Relaxed structures from a DFT study of an adlayer of C2H5 on Al-terminated RuAl(100)

They can include metastable forms and reference structures, such as a clean host or a free molecule. Learned potentials proposed many of the starting structures, and made any amorphous part.

A slab (Al48C14H35Ru36), relaxed in rev-vdW-DF2 with the first 48 atoms held:
133
Lattice="10.7907 0 0 -4.1503 9.9606 0 0 0 27.5" pbc="T T F"
Al 0 0 6
Al 4.15 0.83 6
Al 8.3 1.66 6
Al 1.66 2.49 6
Al 5.81 3.32 6
Al -0.83 4.15 6
Al 3.32 4.98 6
Al 7.471 5.81 6
Al 0.83 6.64 6
Al 4.98 7.471 6
Al -1.66 8.3 6
Al 2.49 9.131 6
Ru 2.075 0.415 7.496
Ru 6.225 1.245 7.496
Ru -0.415 2.075 7.496
Ru 3.735 2.905 7.496
Ru 7.886 3.735 7.496
Ru 1.245 4.565 7.496
Ru 5.395 5.395 7.496
Ru -1.245 6.225 7.496
Ru 2.905 7.056 7.496
Ru 7.055 7.886 7.496
Ru 0.415 8.716 7.496
Ru 4.565 9.546 7.496
Al 0 0 8.993
Al 4.15 0.83 8.993
Al 8.3 1.66 8.993
Al 1.66 2.49 8.993
Al 5.81 3.32 8.993
Al -0.83 4.15 8.993
Al 3.32 4.98 8.993
Al 7.471 5.81 8.993
Al 0.83 6.64 8.993
Al 4.98 7.471 8.993
Al -1.66 8.3 8.993
Al 2.49 9.131 8.993
Ru 2.075 0.415 10.489
Ru 6.225 1.245 10.489
Ru -0.415 2.075 10.489
Ru 3.735 2.905 10.489
Ru 7.886 3.735 10.489
Ru 1.245 4.565 10.489
Ru 5.395 5.395 10.489
Ru -1.245 6.225 10.489
Ru 2.905 7.056 10.489
Ru 7.055 7.886 10.489
Ru 0.415 8.716 10.489
Ru 4.565 9.546 10.489
Al 10.773 0.019 12.005
Al 4.137 0.828 11.986
Al 8.318 1.644 11.987
Al 1.68 2.473 11.996
Al 5.812 3.304 11.99
Al -0.836 4.145 11.988
Al 3.304 4.981 11.967
Al 7.468 5.825 11.965
Al 0.846 6.631 11.966
Al 5 7.467 11.986
Al -1.67 8.319 11.997
Al 2.48 9.147 11.995
Ru 6.229 1.251 13.536
Ru -0.36 2.108 13.547
Ru 3.755 2.916 13.52
Ru 7.883 3.729 13.494
Ru 1.22 4.512 13.519
Ru 5.387 5.374 13.48
Ru -1.237 6.238 13.479
Ru 2.939 7.095 13.498
Ru 7.053 7.944 13.529
Ru 0.394 8.7 13.504
Ru 4.552 9.492 13.538
Ru 2.023 0.407 13.57
Al 3.296 5.008 14.75
Al 7.468 5.833 14.707
Al 0.86 6.618 14.738
Al 4.14 0.815 14.761
Al 8.329 1.641 14.755
Al -0.867 4.178 15.029
Al 5.017 7.423 15.047
Al 2.454 9.11 15.036
Al 10.719 0.042 15.075
Al 1.705 2.516 15.121
Al 5.83 3.321 15.085
Al -1.658 8.297 15.084
H 9.031 2.009 16.849
H 3.442 2.643 16.897
H 6.477 4.863 16.879
H 3.933 5.139 16.927
H 0.124 6.452 16.891
H 4.457 0.373 17.024
H 2.476 1.194 17.031
C 2.397 2.301 17.034
C 6.355 3.766 17.016
C -0.747 4.443 17.033
C 4.938 7.096 17.049
C -2.075 7.877 17.025
H -3.163 8.051 17.036
C 2.052 9.016 17.019
C 10.411 0.314 17.062
H 8.227 0.428 17.13
H 7.397 3.403 17.059
H 1.305 5.131 17.143
H -1.983 6.774 17.057
H 1.43 8.12 17.189
H 5.995 1.208 17.301
H 2.855 6.527 17.273
C 9.108 1.035 17.387
H -1.73 4.723 17.447
C 0.299 5.478 17.412
H 5.923 6.753 17.411
C 5.452 0.278 17.516
H 0.466 0.887 17.461
H -0.479 3.491 17.514
C 3.853 6.118 17.468
H 4.758 8.053 17.559
H 2.952 8.861 17.632
H 6.277 9.316 17.599
C -1.485 8.46 18.312
H 8.993 1.322 18.45
C 1.952 2.732 18.436
H 4.619 3.537 18.381
C 5.716 3.536 18.396
H -0.406 8.271 18.401
H -1.631 9.55 18.372
H 0.315 5.745 18.484
H 3.889 5.832 18.534
H 5.215 0.259 18.595
H 2.047 3.816 18.587
H 0.909 2.464 18.659
H 6.027 2.576 18.83
H 6.031 4.317 19.109
H 2.574 2.249 19.21
H -1.964 8.026 19.207

A slab (Al48C18H45Ru36), relaxed in rev-vdW-DF2 with the first 48 atoms held:
147
Lattice="10.7907 0 0 -4.1503 9.9606 0 0 0 27.5" pbc="T T F"
Al 0 0 6
Al 4.15 0.83 6
Al 8.3 1.66 6
Al 1.66 2.49 6
Al 5.81 3.32 6
Al -0.83 4.15 6
Al 3.32 4.98 6
Al 7.471 5.81 6
Al 0.83 6.64 6
Al 4.98 7.471 6
Al -1.66 8.3 6
Al 2.49 9.131 6
Ru 2.075 0.415 7.496
Ru 6.225 1.245 7.496
Ru -0.415 2.075 7.496
Ru 3.735 2.905 7.496
Ru 7.886 3.735 7.496
Ru 1.245 4.565 7.496
Ru 5.395 5.395 7.496
Ru -1.245 6.225 7.496
Ru 2.905 7.056 7.496
Ru 7.055 7.886 7.496
Ru 0.415 8.716 7.496
Ru 4.565 9.546 7.496
Al 0 0 8.993
Al 4.15 0.83 8.993
Al 8.3 1.66 8.993
Al 1.66 2.49 8.993
Al 5.81 3.32 8.993
Al -0.83 4.15 8.993
Al 3.32 4.98 8.993
Al 7.471 5.81 8.993
Al 0.83 6.64 8.993
Al 4.98 7.471 8.993
Al -1.66 8.3 8.993
Al 2.49 9.131 8.993
Ru 2.075 0.415 10.489
Ru 6.225 1.245 10.489
Ru -0.415 2.075 10.489
Ru 3.735 2.905 10.489
Ru 7.886 3.735 10.489
Ru 1.245 4.565 10.489
Ru 5.395 5.395 10.489
Ru -1.245 6.225 10.489
Ru 2.905 7.056 10.489
Ru 7.055 7.886 10.489
Ru 0.415 8.716 10.489
Ru 4.565 9.546 10.489
Al 4.133 0.809 11.98
Al 8.301 1.646 11.986
Al 1.678 2.518 11.985
Al 5.805 3.325 11.979
Al -0.843 4.126 11.98
Al 3.315 4.974 11.986
Al 7.493 5.841 11.986
Al 0.836 6.638 11.979
Al 4.966 7.449 11.977
Al -1.673 8.296 11.985
Al 2.508 9.163 11.986
Al 6.637 9.959 11.986
Ru 2.044 0.463 13.506
Ru 6.159 1.266 13.515
Ru -0.359 2.068 13.509
Ru 3.766 2.845 13.525
Ru 7.859 3.774 13.489
Ru 1.175 4.569 13.528
Ru 5.455 5.395 13.502
Ru -1.2 6.174 13.513
Ru 2.88 7.109 13.499
Ru 6.977 7.89 13.536
Ru 0.459 8.708 13.491
Ru 4.597 9.476 13.535
Al 8.299 1.651 14.695
Al 3.317 4.978 14.687
Al -1.67 8.296 14.695
Al 7.576 5.885 15.04
Al 2.52 9.251 15.04
Al 0.016 0.03 15.092
Al 4.096 0.741 15.084
Al 1.73 2.586 15.069
Al 5.834 3.364 15.065
Al -0.899 4.071 15.086
Al 0.86 6.68 15.065
Al 4.899 7.356 15.108
H 9.626 2.251 16.725
H 8.186 3.274 16.714
H 4.703 5.47 16.75
H 3.232 6.453 16.747
H -0.203 8.836 16.713
H -1.677 9.81 16.715
H 5.738 1.817 16.924
H 4.357 2.86 16.913
C 9.282 3.297 16.887
H 0.944 5.131 16.926
H -0.541 6.018 16.92
C 4.33 6.505 16.914
C -0.579 9.867 16.884
C 5.46 2.886 16.976
C 7.508 6.04 17.033
C 0.554 6.162 16.978
H 6.647 8.447 16.975
C 2.634 9.259 17.037
H 5.212 9.416 16.96
C 6.312 9.497 17.013
C 1.709 2.616 17.075
H 6.455 6.327 17.092
H 3.229 8.353 17.157
H 0.637 2.626 17.284
H 7.986 1.136 17.391
H 2.006 1.603 17.355
H 7.52 5.027 17.447
H -2.067 7.857 17.415
H 1.649 8.968 17.411
H 2.909 4.454 17.476
C 7.386 0.385 17.933
C -2.497 6.989 17.942
C 2.407 3.625 18
C 0.041 0.101 18.384
C 3.797 0.25 18.358
C 5.852 3.416 18.353
C -1.275 3.64 18.361
H -1.659 6.493 18.442
C 0.892 6.736 18.352
C 4.554 6.839 18.4
H 6.62 0.951 18.476
H -0.318 1.127 18.529
H 6.931 3.344 18.536
H 5.565 4.463 18.501
H 1.969 6.876 18.498
H 0.412 7.707 18.528
H 1.125 0.11 18.555
H 4.855 0.197 18.637
H 3.447 1.258 18.611
H 3.181 3.152 18.62
H -0.212 3.741 18.608
H -1.763 4.58 18.645
H 1.704 4.096 18.704
H 5.616 6.823 18.677
H 7.658 7.406 18.742
H 4.168 7.831 18.67
H 3.905 9.921 18.699
H 9.104 2.856 19.021
H 4.042 6.107 19.049
H -0.893 9.508 19.017
H 5.361 2.833 19.155
H 0.543 6.064 19.157
H 6.237 9.448 19.189

A slab (Al48C18H45Ru36), relaxed in rev-vdW-DF2 with the first 48 atoms held:
147
Lattice="10.7907 0 0 -4.1503 9.9606 0 0 0 27.5" pbc="T T F"
Al 0 0 6
Al 4.15 0.83 6
Al 8.3 1.66 6
Al 1.66 2.49 6
Al 5.81 3.32 6
Al -0.83 4.15 6
Al 3.32 4.98 6
Al 7.471 5.81 6
Al 0.83 6.64 6
Al 4.98 7.471 6
Al -1.66 8.3 6
Al 2.49 9.131 6
Ru 2.075 0.415 7.496
Ru 6.225 1.245 7.496
Ru -0.415 2.075 7.496
Ru 3.735 2.905 7.496
Ru 7.886 3.735 7.496
Ru 1.245 4.565 7.496
Ru 5.395 5.395 7.496
Ru -1.245 6.225 7.496
Ru 2.905 7.056 7.496
Ru 7.055 7.886 7.496
Ru 0.415 8.716 7.496
Ru 4.565 9.546 7.496
Al 0 0 8.993
Al 4.15 0.83 8.993
Al 8.3 1.66 8.993
Al 1.66 2.49 8.993
Al 5.81 3.32 8.993
Al -0.83 4.15 8.993
Al 3.32 4.98 8.993
Al 7.471 5.81 8.993
Al 0.83 6.64 8.993
Al 4.98 7.471 8.993
Al -1.66 8.3 8.993
Al 2.49 9.131 8.993
Ru 2.075 0.415 10.489
Ru 6.225 1.245 10.489
Ru -0.415 2.075 10.489
Ru 3.735 2.905 10.489
Ru 7.886 3.735 10.489
Ru 1.245 4.565 10.489
Ru 5.395 5.395 10.489
Ru -1.245 6.225 10.489
Ru 2.905 7.056 10.489
Ru 7.055 7.886 10.489
Ru 0.415 8.716 10.489
Ru 4.565 9.546 10.489
Al 0 -0.001 11.981
Al 4.135 0.808 11.979
Al 8.294 1.652 11.985
Al 1.681 2.52 11.985
Al 5.811 3.319 11.981
Al -0.846 4.128 11.979
Al 3.314 4.972 11.986
Al 7.491 5.84 11.985
Al 0.83 6.639 11.981
Al 4.965 7.448 11.979
Al -1.666 8.292 11.986
Al 2.511 9.16 11.985
Ru 2.052 0.466 13.506
Ru 6.156 1.258 13.519
Ru -0.363 2.064 13.493
Ru 3.77 2.841 13.531
Ru 7.862 3.787 13.506
Ru 1.176 4.577 13.519
Ru 5.447 5.384 13.492
Ru -1.21 6.161 13.531
Ru 2.882 7.106 13.506
Ru 6.986 7.898 13.519
Ru 0.467 8.704 13.493
Ru 4.6 9.481 13.531
Al 8.296 1.655 14.691
Al 3.315 4.975 14.691
Al -1.665 8.295 14.692
Al 7.516 5.924 15.05
Al 0.025 0.036 15.073
Al 4.101 0.72 15.092
Al 1.707 2.603 15.051
Al 5.835 3.356 15.073
Al -0.88 4.04 15.093
Al 0.855 6.676 15.074
Al 4.931 7.361 15.092
Al 2.536 9.244 15.05
H 9.841 2.15 16.718
H 8.328 3.063 16.738
H 4.863 5.47 16.717
H 3.35 6.382 16.739
H -0.116 8.789 16.717
H -1.629 9.701 16.737
H 5.91 1.795 16.905
C 9.427 3.164 16.895
H 0.929 5.115 16.905
C 4.449 6.483 16.895
H 6.736 8.436 16.905
C -0.53 9.803 16.894
C 1.852 2.573 17.048
H 4.436 2.7 16.958
C 5.532 2.831 16.987
C 7.664 5.894 17.047
H -0.545 6.021 16.959
C 0.551 6.15 16.987
C 2.684 9.213 17.047
H 5.264 9.346 16.958
C 6.36 9.473 16.986
H 2.447 1.66 17.138
H 8.266 4.986 17.132
H 3.287 8.306 17.132
H 8.101 1.033 17.449
H 0.874 2.273 17.433
H 3.124 4.351 17.444
H 6.689 5.587 17.434
H -1.855 7.671 17.448
H 1.71 8.904 17.434
C 7.445 0.315 17.967
C 2.468 3.634 17.964
C -2.514 6.956 17.966
C 0.099 0.058 18.361
C 3.845 0.187 18.371
C 5.909 3.378 18.361
C -1.138 3.509 18.372
C 0.929 6.696 18.362
C 4.675 6.828 18.372
H 1.182 0.18 18.486
H 6.682 0.914 18.476
H 6.992 3.502 18.486
H 1.708 4.235 18.477
H 2.012 6.822 18.486
H 7.514 7.559 18.473
H 4.905 0.143 18.644
H -0.364 1.032 18.563
H 3.487 1.191 18.632
H -0.077 3.473 18.643
H 5.445 4.351 18.563
H -1.502 4.51 18.635
H 5.735 6.786 18.644
H 0.463 7.668 18.564
H 4.315 7.831 18.634
H 3.086 3.181 18.759
H -1.901 6.503 18.763
H 3.911 9.823 18.762
H 9.127 2.795 19.03
H 4.144 6.117 19.03
H -0.838 9.439 19.029
H 5.566 2.698 19.162
H 0.587 6.016 19.163
H 6.395 9.34 19.162

A slab (Al48C18H45Ru36), relaxed in rev-vdW-DF2 with the first 48 atoms held:
147
Lattice="10.7907 0 0 -4.1503 9.9606 0 0 0 27.5" pbc="T T F"
Al 0 0 6
Al 4.15 0.83 6
Al 8.3 1.66 6
Al 1.66 2.49 6
Al 5.81 3.32 6
Al -0.83 4.15 6
Al 3.32 4.98 6
Al 7.471 5.81 6
Al 0.83 6.64 6
Al 4.98 7.471 6
Al -1.66 8.3 6
Al 2.49 9.131 6
Ru 2.075 0.415 7.496
Ru 6.225 1.245 7.496
Ru -0.415 2.075 7.496
Ru 3.735 2.905 7.496
Ru 7.886 3.735 7.496
Ru 1.245 4.565 7.496
Ru 5.395 5.395 7.496
Ru -1.245 6.225 7.496
Ru 2.905 7.056 7.496
Ru 7.055 7.886 7.496
Ru 0.415 8.716 7.496
Ru 4.565 9.546 7.496
Al 0 0 8.993
Al 4.15 0.83 8.993
Al 8.3 1.66 8.993
Al 1.66 2.49 8.993
Al 5.81 3.32 8.993
Al -0.83 4.15 8.993
Al 3.32 4.98 8.993
Al 7.471 5.81 8.993
Al 0.83 6.64 8.993
Al 4.98 7.471 8.993
Al -1.66 8.3 8.993
Al 2.49 9.131 8.993
Ru 2.075 0.415 10.489
Ru 6.225 1.245 10.489
Ru -0.415 2.075 10.489
Ru 3.735 2.905 10.489
Ru 7.886 3.735 10.489
Ru 1.245 4.565 10.489
Ru 5.395 5.395 10.489
Ru -1.245 6.225 10.489
Ru 2.905 7.056 10.489
Ru 7.055 7.886 10.489
Ru 0.415 8.716 10.489
Ru 4.565 9.546 10.489
Al 0 0 11.98
Al 4.136 0.807 11.979
Al 8.295 1.652 11.985
Al 1.68 2.521 11.985
Al 5.809 3.32 11.981
Al -0.845 4.128 11.979
Al 3.316 4.971 11.986
Al 7.49 5.841 11.985
Al 0.829 6.64 11.981
Al 4.966 7.447 11.979
Al -1.664 8.291 11.986
Al 2.51 9.161 11.985
Ru 2.046 0.459 13.492
Ru 6.152 1.251 13.532
Ru -0.359 2.073 13.505
Ru 3.773 2.845 13.521
Ru 7.855 3.779 13.493
Ru 1.173 4.572 13.531
Ru 5.452 5.393 13.507
Ru -1.208 6.166 13.52
Ru 2.875 7.099 13.493
Ru 6.983 7.892 13.531
Ru 0.473 8.714 13.507
Ru 4.605 9.487 13.518
Al 8.297 1.654 14.691
Al 3.318 4.974 14.692
Al -1.663 8.294 14.691
Al 1.744 2.577 15.049
Al 0.026 0.037 15.072
Al 4.067 0.74 15.095
Al 5.834 3.357 15.075
Al -0.911 4.062 15.092
Al 7.556 5.898 15.052
Al 0.854 6.677 15.074
Al 4.899 7.384 15.092
Al 2.583 9.216 15.051
H 9.591 2.223 16.736
H 8.163 3.265 16.718
H 4.602 5.551 16.737
H 3.177 6.597 16.717
H -0.361 8.859 16.742
H -1.793 9.894 16.722
H 4.372 2.809 16.91
C 9.259 3.276 16.894
H -0.615 6.141 16.907
C 4.272 6.604 16.894
H 5.206 9.452 16.907
C -0.698 9.91 16.898
H 5.786 1.813 16.962
C 1.669 2.689 17.047
C 5.472 2.871 16.99
H 0.789 5.13 16.957
C 7.473 6.015 17.05
C 0.486 6.191 16.987
H 6.618 8.451 16.955
C 2.496 9.349 17.047
C 6.307 9.511 16.985
H 6.403 6.212 17.144
H 1.432 9.586 17.118
H 0.596 2.868 17.151
H 1.791 1.67 17.423
H 2.826 4.547 17.436
H 7.575 4.994 17.429
H 2.554 8.331 17.441
H 7.812 1.234 17.46
H -2.152 7.865 17.454
C 7.402 0.348 17.972
C 2.41 3.671 17.96
C -2.571 6.986 17.971
C 0.025 0.11 18.36
C 3.683 0.291 18.376
C 5.827 3.433 18.364
C -1.3 3.616 18.371
C 0.847 6.748 18.363
C 4.504 6.944 18.371
H -0.281 1.156 18.486
H 3.252 3.201 18.481
H 5.52 4.48 18.487
H -1.731 6.509 18.487
H 0.547 7.795 18.489
H 4.099 9.827 18.471
H 1.102 0.059 18.56
H 4.747 0.339 18.639
H 3.242 1.257 18.647
H 6.904 3.385 18.567
H -0.235 3.673 18.631
H -1.749 4.577 18.644
H 1.923 6.69 18.565
H 5.568 7.018 18.629
H 4.038 7.896 18.648
H 1.751 4.075 18.747
H 6.753 0.737 18.775
H 7.562 7.387 18.762
H 9.042 2.851 19.029
H 4.069 6.17 19.028
H -0.924 9.492 19.034
H 5.334 2.854 19.166
H 0.35 6.17 19.163
H 6.174 9.49 19.162

A slab (Al48C18H45Ru36), relaxed in rev-vdW-DF2 with the first 48 atoms held:
147
Lattice="10.7907 0 0 -4.1503 9.9606 0 0 0 27.5" pbc="T T F"
Al 0 0 6
Al 4.15 0.83 6
Al 8.3 1.66 6
Al 1.66 2.49 6
Al 5.81 3.32 6
Al -0.83 4.15 6
Al 3.32 4.98 6
Al 7.471 5.81 6
Al 0.83 6.64 6
Al 4.98 7.471 6
Al -1.66 8.3 6
Al 2.49 9.131 6
Ru 2.075 0.415 7.496
Ru 6.225 1.245 7.496
Ru -0.415 2.075 7.496
Ru 3.735 2.905 7.496
Ru 7.886 3.735 7.496
Ru 1.245 4.565 7.496
Ru 5.395 5.395 7.496
Ru -1.245 6.225 7.496
Ru 2.905 7.056 7.496
Ru 7.055 7.886 7.496
Ru 0.415 8.716 7.496
Ru 4.565 9.546 7.496
Al 0 0 8.993
Al 4.15 0.83 8.993
Al 8.3 1.66 8.993
Al 1.66 2.49 8.993
Al 5.81 3.32 8.993
Al -0.83 4.15 8.993
Al 3.32 4.98 8.993
Al 7.471 5.81 8.993
Al 0.83 6.64 8.993
Al 4.98 7.471 8.993
Al -1.66 8.3 8.993
Al 2.49 9.131 8.993
Ru 2.075 0.415 10.489
Ru 6.225 1.245 10.489
Ru -0.415 2.075 10.489
Ru 3.735 2.905 10.489
Ru 7.886 3.735 10.489
Ru 1.245 4.565 10.489
Ru 5.395 5.395 10.489
Ru -1.245 6.225 10.489
Ru 2.905 7.056 10.489
Ru 7.055 7.886 10.489
Ru 0.415 8.716 10.489
Ru 4.565 9.546 10.489
Al 4.136 0.809 11.979
Al 8.292 1.648 11.997
Al 1.673 2.524 11.983
Al 5.798 3.316 11.98
Al -0.853 4.116 11.988
Al 3.329 4.97 11.983
Al 7.495 5.836 11.983
Al 0.834 6.647 11.964
Al 4.967 7.45 11.979
Al -1.674 8.305 11.983
Al 2.519 9.176 11.988
Al 6.64 9.947 11.98
Ru 2.039 0.479 13.508
Ru 6.148 1.266 13.548
Ru -0.365 2.041 13.505
Ru 3.758 2.827 13.541
Ru 7.834 3.77 13.504
Ru 1.19 4.594 13.496
Ru 5.466 5.389 13.509
Ru -1.198 6.186 13.496
Ru 2.879 7.111 13.484
Ru 6.975 7.877 13.543
Ru 0.474 8.714 13.484
Ru 4.609 9.485 13.546
Al 8.301 1.666 14.739
Al 3.32 4.977 14.68
Al -1.665 8.3 14.682
Al -0.89 4.063 14.999
Al 0.872 6.702 15.049
Al 0.02 0.014 15.104
Al 4.067 0.686 15.102
Al 1.658 2.642 15.065
Al 5.816 3.35 15.105
Al 7.611 5.87 15.064
Al 4.878 7.345 15.101
Al 2.573 9.26 15.056
H 9.214 1.455 16.746
H 4.758 5.43 16.742
H 3.225 6.32 16.715
H -0.429 8.728 16.712
H -1.827 9.822 16.733
H 7.72 2.506 16.769
C -1.179 3.603 16.939
H 0.877 5.193 16.886
H -0.544 6.174 16.882
C 4.32 6.439 16.892
C -0.728 9.788 16.89
H 5.546 1.823 17.003
H 2.79 1.91 17.014
C 5.388 2.921 17.042
H 4.294 3.022 16.961
C 0.554 6.245 16.963
H 6.476 6.542 17.03
H 6.852 8.426 16.973
C 2.455 9.108 17.044
H 5.301 9.201 16.988
C 6.386 9.423 17.038
C 1.898 2.544 17.05
C 7.438 6.019 17.052
H 1.368 9.027 17.134
C 8.753 2.381 17.16
H 2.781 8.07 17.152
H 1.11 1.856 17.39
H -0.207 3.438 17.408
H -1.633 4.455 17.449
H 7.172 5.005 17.384
H 2.798 4.42 17.802
H -2.029 7.63 17.796
C 2.157 3.59 18.137
C -2.514 6.702 18.136
H 8.601 2.13 18.221
H 6.743 0.956 18.289
C 2.966 9.887 18.253
H 4.059 9.935 18.303
C 0.061 0.008 18.434
C 3.679 0.137 18.374
C 5.77 3.411 18.443
C 0.891 6.736 18.367
C 4.514 6.807 18.372
H 1.234 4.04 18.525
H -1.719 6.054 18.528
H 1.14 0.054 18.622
H 4.745 0.161 18.62
H -0.338 1.018 18.613
H 6.85 3.376 18.645
H 5.446 4.443 18.617
H 1.969 6.746 18.568
H 0.516 7.746 18.567
H 4.112 7.796 18.613
H 3.259 1.108 18.664
H 5.574 6.812 18.655
H 2.665 3.135 19.007
H 4.011 6.081 19.035
H 7.651 6.976 19.005
H -0.938 9.341 19.028
H 0.437 6.075 19.128
H 5.283 2.789 19.215
H 6.272 9.314 19.213
H 2.632 9.401 19.189

A slab (Al48C20H50Ru36), relaxed in rev-vdW-DF2 with the first 48 atoms held:
154
Lattice="10.7907 0 0 -4.1503 9.9606 0 0 0 27.5" pbc="T T F"
Al 0 0 6
Al 4.15 0.83 6
Al 8.3 1.66 6
Al 1.66 2.49 6
Al 5.81 3.32 6
Al -0.83 4.15 6
Al 3.32 4.98 6
Al 7.471 5.81 6
Al 0.83 6.64 6
Al 4.98 7.471 6
Al -1.66 8.3 6
Al 2.49 9.131 6
Ru 2.075 0.415 7.496
Ru 6.225 1.245 7.496
Ru -0.415 2.075 7.496
Ru 3.735 2.905 7.496
Ru 7.886 3.735 7.496
Ru 1.245 4.565 7.496
Ru 5.395 5.395 7.496
Ru -1.245 6.225 7.496
Ru 2.905 7.056 7.496
Ru 7.055 7.886 7.496
Ru 0.415 8.716 7.496
Ru 4.565 9.546 7.496
Al 0 0 8.993
Al 4.15 0.83 8.993
Al 8.3 1.66 8.993
Al 1.66 2.49 8.993
Al 5.81 3.32 8.993
Al -0.83 4.15 8.993
Al 3.32 4.98 8.993
Al 7.471 5.81 8.993
Al 0.83 6.64 8.993
Al 4.98 7.471 8.993
Al -1.66 8.3 8.993
Al 2.49 9.131 8.993
Ru 2.075 0.415 10.489
Ru 6.225 1.245 10.489
Ru -0.415 2.075 10.489
Ru 3.735 2.905 10.489
Ru 7.886 3.735 10.489
Ru 1.245 4.565 10.489
Ru 5.395 5.395 10.489
Ru -1.245 6.225 10.489
Ru 2.905 7.056 10.489
Ru 7.055 7.886 10.489
Ru 0.415 8.716 10.489
Ru 4.565 9.546 10.489
Al -0.849 4.132 11.946
Al 4.166 0.874 12.011
Al 8.274 1.616 12.006
Al 1.668 2.497 11.966
Al 5.783 3.309 12.028
Al 3.37 5.003 12.001
Al 7.454 5.771 11.991
Al 0.853 6.681 11.983
Al 4.988 7.46 11.992
Al -1.662 8.322 11.961
Al 2.495 9.162 12.004
Al 6.624 9.918 11.996
Ru -0.424 2.024 13.445
Ru 1.286 4.588 13.41
Ru -1.25 6.223 13.422
Ru 2.065 0.474 13.47
Ru 7.848 3.655 13.521
Ru 2.946 7.106 13.516
Ru 7.049 7.835 13.494
Ru 0.427 8.776 13.492
Ru 6.218 1.25 13.603
Ru 3.688 2.946 13.57
Ru 5.426 5.396 13.568
Ru 4.556 9.502 13.572
Al -0.809 4.135 14.669
Al -1.651 8.307 14.725
Al 0.817 6.646 14.871
Al 1.541 2.563 15.011
Al 7.587 5.701 15.034
Al -4.12 9.951 14.999
Al 4.086 0.856 15.082
Al 8.33 1.578 15.099
Al 5.735 3.354 15.133
Al 3.293 5.111 15.053
Al 5.07 7.428 15.12
Al 2.433 9.056 15.131
H -0.174 3.763 16.52
H -2.256 9.479 16.515
H 1.45 4.375 16.624
C 0.884 3.441 16.749
H -1.496 7.426 16.688
H 7.174 8.364 16.66
C 0.541 6.744 16.827
C -3.329 9.42 16.788
H 2.373 1.348 16.857
H 10.068 1.457 16.895
H 3.767 2.376 16.9
H -0.29 8.739 16.942
H 5.427 0.159 16.959
H 7.143 0.321 17.028
C 3.47 1.319 16.977
C 9.018 1.776 16.999
H 9.086 2.879 16.992
H 7.19 3.266 17.012
C 3.543 5.023 17.047
C 7.593 5.771 17.034
H 4.899 8.956 17.026
H 6.094 1.937 17.063
C 6.118 3.036 17.083
H 3.559 3.925 17.097
H 4.613 5.287 17.057
H 3.762 7.655 17.079
C 4.846 7.852 17.074
C 2.194 9.524 17.07
H 6.546 5.492 17.214
H 0.316 5.752 17.224
H 7.584 6.857 17.186
C -0.549 7.703 17.2
H 1.493 7.052 17.26
H -1.263 5.311 17.991
C 0.852 3.126 18.24
C 8.451 5.182 18.154
H 8.276 4.112 18.316
H -0.834 7.692 18.269
C -3.397 9.752 18.274
C 3.762 0.895 18.419
C 8.546 1.376 18.397
C 2.931 5.499 18.362
C 5.402 7.403 18.426
H 1.259 0.727 18.503
H 0.24 2.256 18.474
C 5.656 3.474 18.474
H 1.873 5.262 18.467
H 3.02 6.575 18.512
H 6.479 7.542 18.535
C 2.19 8.979 18.501
H 8.601 0.294 18.565
H 7.513 1.674 18.594
H 1.867 2.953 18.621
H 5.202 6.349 18.637
H -0.641 9.812 18.631
H 6.367 9.824 18.643
H 4.814 1.038 18.677
H 4.596 3.28 18.664
H 5.828 4.538 18.672
H 1.332 8.334 18.724
H 3.097 8.425 18.75
H 0.433 3.968 18.817
H -2.893 8.973 18.872
H 3.186 1.508 19.133
H 8.217 5.675 19.116
H 9.168 1.854 19.176
H 3.448 5.022 19.214
H 2.145 9.81 19.225
H 6.214 2.931 19.259
H 4.938 7.975 19.252
